Relaxed structures: P-62m SrP(10-10) on C2/m Gd3BiO3(100)

2 cells of SrP(10-10) on 2 of Gd3BiO3(100), with [1-210] along [010]; the film is strained by −2.1% and −2.3% in the plane and +1.9% along its normal. The learned potential PET-MAD placed the film on the substrate, for up to three pairs of terminations. DFT then relaxed up to 6 Å on each side of the interface, with the rest of the substrate held and the rest of the film rigid, and the same atoms of each slab alone.

The interface (16 Bi, 48 Gd, 48 O, 48 P and 48 Sr atoms), relaxed in r2SCAN+rVV10:
208
Lattice="7.8693 0 0 0 11.7942 0 0 0 64" pbc="T T F"
O 3.933 2.961 7.066
O 7.868 2.961 7.066
Bi 1.965 8.061 7.281
Bi 5.899 8.061 7.281
Gd 3.932 5.14 7.69
Gd 7.867 5.14 7.69
Gd 3.93 10.626 7.746
Gd 7.865 10.626 7.746
Gd 1.966 2.316 7.873
Gd 5.901 2.316 7.873
O 1.965 11.754 8.023
O 5.9 11.754 8.023
O 1.966 4.477 8.395
O 5.9 4.477 8.395
O 3.933 5.829 9.791
O 7.868 5.829 9.791
O 3.934 10.346 9.947
O 7.869 10.346 9.947
Gd 3.931 7.993 10.099
Gd 7.866 7.993 10.099
Gd 1.964 11.494 10.434
Gd 5.899 11.494 10.434
Bi 0 2.198 10.56
Bi 3.935 2.198 10.56
Gd 1.966 5.072 10.581
Gd 5.9 5.072 10.581
O 1.966 7.558 11.164
O 5.901 7.558 11.164
O 1.967 11.376 12.631
O 5.902 11.376 12.631
Gd 1.967 2.103 13.307
Gd 5.902 2.103 13.307
Bi 0 4.946 13.29
Bi 3.935 4.946 13.29
Gd 1.967 7.511 13.398
Gd 5.902 7.511 13.398
Gd 0 10.92 13.672
Gd 3.935 10.92 13.672
O 0 8.603 13.761
O 3.935 8.603 13.761
O 0 1.306 14.096
O 3.935 1.306 14.096
O 1.967 2.689 15.501
O 5.902 2.689 15.501
O 1.967 7.186 15.835
O 5.902 7.186 15.835
Gd 1.967 4.869 15.924
Gd 5.902 4.869 15.924
Gd 0 8.278 16.199
Gd 3.935 8.278 16.199
Gd 0 1.891 16.29
Gd 3.935 1.891 16.29
Bi 1.967 10.843 16.306
Bi 5.902 10.843 16.306
O 0 4.413 16.965
O 3.935 4.413 16.965
O 0 8.219 18.424
O 3.935 8.219 18.424
Bi 1.967 1.788 19.083
Bi 5.902 1.788 19.083
Gd 0 10.74 19.1
Gd 3.935 10.74 19.1
Gd 0 4.353 19.191
Gd 3.935 4.353 19.191
Gd 1.967 7.762 19.465
Gd 5.902 7.762 19.465
O 1.967 5.445 19.554
O 5.902 5.445 19.554
O 1.967 9.942 19.889
O 5.902 9.942 19.889
O 0 11.325 21.294
O 3.935 11.325 21.294
O 0 4.028 21.628
O 3.935 4.028 21.628
Gd 0 1.711 21.717
Gd 3.935 1.711 21.717
Gd 1.967 5.12 21.992
Gd 5.902 5.12 21.992
Bi 0 7.685 22.099
Bi 3.935 7.685 22.099
Gd 1.967 10.528 22.083
Gd 5.902 10.528 22.083
O 1.967 1.255 22.758
O 5.902 1.255 22.758
O 2.003 4.997 24.192
O 5.904 5.065 24.239
Gd 2.011 7.622 24.852
Gd 5.926 7.561 24.889
Bi 0.012 10.419 24.888
Bi 3.948 10.411 24.875
Gd 2.007 1.137 25.013
Gd 5.857 1.129 24.998
Gd 0.047 4.606 25.216
Gd 3.918 4.585 25.297
O 3.967 2.27 25.498
O 7.813 2.269 25.456
O 0.049 6.768 25.63
O 3.955 6.772 25.652
O 1.99 8.224 27.008
O 5.982 8.04 27.106
O 1.937 0.876 27.329
Gd 5.963 10.27 27.531
O 5.898 0.864 27.667
Gd 0.026 1.995 27.663
Gd 2.092 10.371 27.739
Bi 1.977 4.556 27.798
Gd 0.126 7.371 27.787
Gd 3.899 7.426 27.843
Gd 3.808 1.977 27.946
O 4.063 9.594 28.285
Bi 5.947 4.549 28.351
O 0.009 9.643 28.587
P 2.549 7.562 30.595
P 2.904 11.496 30.62
P 2.79 1.969 30.692
Sr 0.608 4.06 30.782
Sr 0.523 9.682 30.898
Sr 5.569 0.997 31
Sr 5.571 6.648 31.134
P 3.016 5.554 31.346
Sr 1.414 0.893 33.141
Sr 3.905 9.694 33.084
P 6.754 10.886 33.147
P 6.854 2.692 33.166
P 6.724 8.636 33.204
Sr 3.984 3.776 33.277
P 6.82 4.922 33.255
Sr 1.316 6.791 33.314
Sr 5.619 0.859 35.381
Sr 5.589 6.758 35.387
P 2.874 2.021 35.579
P 2.827 5.611 35.576
P 2.874 7.918 35.579
P 2.827 11.508 35.576
Sr 0.317 3.809 35.755
Sr 0.317 9.706 35.755
Sr 4.252 3.81 37.76
Sr 4.252 9.707 37.76
P 6.809 2.022 37.937
P 6.763 5.613 37.941
P 6.809 7.919 37.937
P 6.763 11.51 37.941
Sr 1.679 0.856 38.136
Sr 1.679 6.753 38.136
Sr 5.305 0.891 40.312
P 2.831 2.691 40.312
Sr 0.019 3.834 40.311
P 2.908 4.936 40.311
Sr 5.305 6.789 40.312
P 2.831 8.588 40.312
Sr 0.019 9.731 40.311
P 2.908 10.833 40.311
Sr 1.679 0.857 42.489
Sr 1.679 6.754 42.489
P 6.809 2.021 42.685
P 6.761 5.611 42.682
P 6.809 7.918 42.685
P 6.761 11.508 42.682
Sr 4.252 3.809 42.861
Sr 4.252 9.706 42.861
Sr 0.317 3.81 44.865
Sr 0.317 9.707 44.865
P 2.875 2.022 45.043
P 2.828 5.613 45.047
P 2.875 7.919 45.043
P 2.828 11.51 45.047
Sr 5.614 0.856 45.241
Sr 5.614 6.753 45.241
Sr 1.371 0.891 47.417
P 6.766 2.691 47.417
Sr 3.954 3.834 47.417
P 6.843 4.936 47.417
Sr 1.371 6.789 47.417
P 6.766 8.588 47.417
Sr 3.954 9.731 47.417
P 6.843 10.833 47.417
Sr 5.614 0.857 49.595
Sr 5.614 6.754 49.595
P 2.874 2.021 49.791
P 2.827 5.611 49.788
P 2.874 7.918 49.791
P 2.827 11.508 49.788
Sr 0.317 3.809 49.966
Sr 0.317 9.706 49.966
Sr 4.252 3.81 51.971
Sr 4.252 9.707 51.971
P 6.809 2.022 52.149
P 6.809 7.919 52.149
P 6.763 5.613 52.153
P 6.763 11.51 52.153
Sr 1.679 0.856 52.347
Sr 1.679 6.753 52.347
Sr 5.285 0.87 54.464
Sr 0.007 3.817 54.528
Sr 5.285 6.767 54.464
Sr 0.007 9.714 54.528
P 2.865 2.69 54.599
P 2.864 4.938 54.598
P 2.865 8.587 54.599
P 2.864 10.835 54.598
Sr 1.556 0.867 56.698
Sr 1.556 6.764 56.698
P 6.777 1.985 56.781
P 6.775 5.657 56.787
P 6.777 7.883 56.781
P 6.775 11.554 56.787
Sr 4.564 3.819 56.983
Sr 4.564 9.716 56.983

The strained slab of P-62m SrP(10-10) alone (48 P and 48 Sr atoms), relaxed in r2SCAN+rVV10:
96
Lattice="7.8693 0 0 0 11.7942 0 0 0 40.32" pbc="T T F"
Sr 0.677 3.836 7.055
Sr 0.678 9.733 7.055
P 2.882 2.009 7.21
P 2.885 5.66 7.221
P 2.882 7.906 7.211
P 2.885 11.557 7.221
Sr 5.511 0.888 7.382
Sr 5.511 6.785 7.382
P 6.849 2.715 9.426
P 6.849 4.953 9.422
P 6.85 8.612 9.426
P 6.849 10.85 9.422
Sr 1.408 0.89 9.549
Sr 3.978 3.834 9.484
Sr 1.408 6.787 9.549
Sr 3.978 9.731 9.484
Sr 5.663 0.877 11.663
Sr 5.663 6.774 11.663
P 2.93 2.038 11.878
P 2.883 5.628 11.874
P 2.93 7.935 11.878
P 2.883 11.525 11.874
Sr 0.373 3.827 12.053
Sr 0.373 9.724 12.053
Sr 4.308 3.828 14.058
Sr 4.308 9.725 14.058
P 6.865 2.04 14.236
P 6.819 5.631 14.24
P 6.865 7.937 14.236
P 6.819 11.528 14.24
Sr 1.736 0.874 14.434
Sr 1.736 6.771 14.434
Sr 5.361 0.909 16.61
P 2.887 2.708 16.61
Sr 0.075 3.852 16.61
P 2.964 4.954 16.61
Sr 5.361 6.806 16.61
P 2.887 8.605 16.61
Sr 0.075 9.749 16.61
P 2.964 10.851 16.61
Sr 1.735 0.875 18.788
Sr 1.735 6.772 18.788
P 6.865 2.038 18.983
P 6.817 5.628 18.98
P 6.865 7.935 18.983
P 6.817 11.525 18.98
Sr 4.308 3.827 19.159
Sr 4.308 9.724 19.159
Sr 0.373 3.828 21.164
Sr 0.373 9.725 21.164
P 2.931 2.04 21.341
P 2.884 5.631 21.346
P 2.931 7.937 21.341
P 2.884 11.528 21.346
Sr 5.67 0.874 21.54
Sr 5.67 6.771 21.54
Sr 1.427 0.909 23.716
P 6.822 2.708 23.716
Sr 4.01 3.852 23.715
P 6.899 4.954 23.716
Sr 1.427 6.806 23.716
P 6.822 8.605 23.716
Sr 4.01 9.749 23.715
P 6.899 10.851 23.716
Sr 5.67 0.875 25.893
Sr 5.67 6.772 25.893
P 2.93 2.038 26.089
P 2.883 5.628 26.086
P 2.93 7.935 26.089
P 2.883 11.525 26.086
Sr 0.373 3.827 26.265
Sr 0.373 9.724 26.265
Sr 4.308 3.828 28.27
Sr 4.308 9.725 28.27
P 6.865 2.04 28.447
P 6.865 7.937 28.447
P 6.819 5.631 28.451
P 6.819 11.528 28.451
Sr 1.736 0.874 28.645
Sr 1.736 6.771 28.645
Sr 5.341 0.888 30.762
Sr 0.062 3.834 30.826
Sr 5.341 6.785 30.762
Sr 0.062 9.731 30.826
P 2.921 2.708 30.897
P 2.92 4.955 30.896
P 2.921 8.605 30.897
P 2.92 10.852 30.896
Sr 1.612 0.884 32.996
Sr 1.612 6.781 32.996
P 6.833 2.003 33.079
P 6.831 5.675 33.086
P 6.833 7.9 33.079
P 6.831 11.572 33.086
Sr 4.62 3.837 33.281
Sr 4.62 9.734 33.281
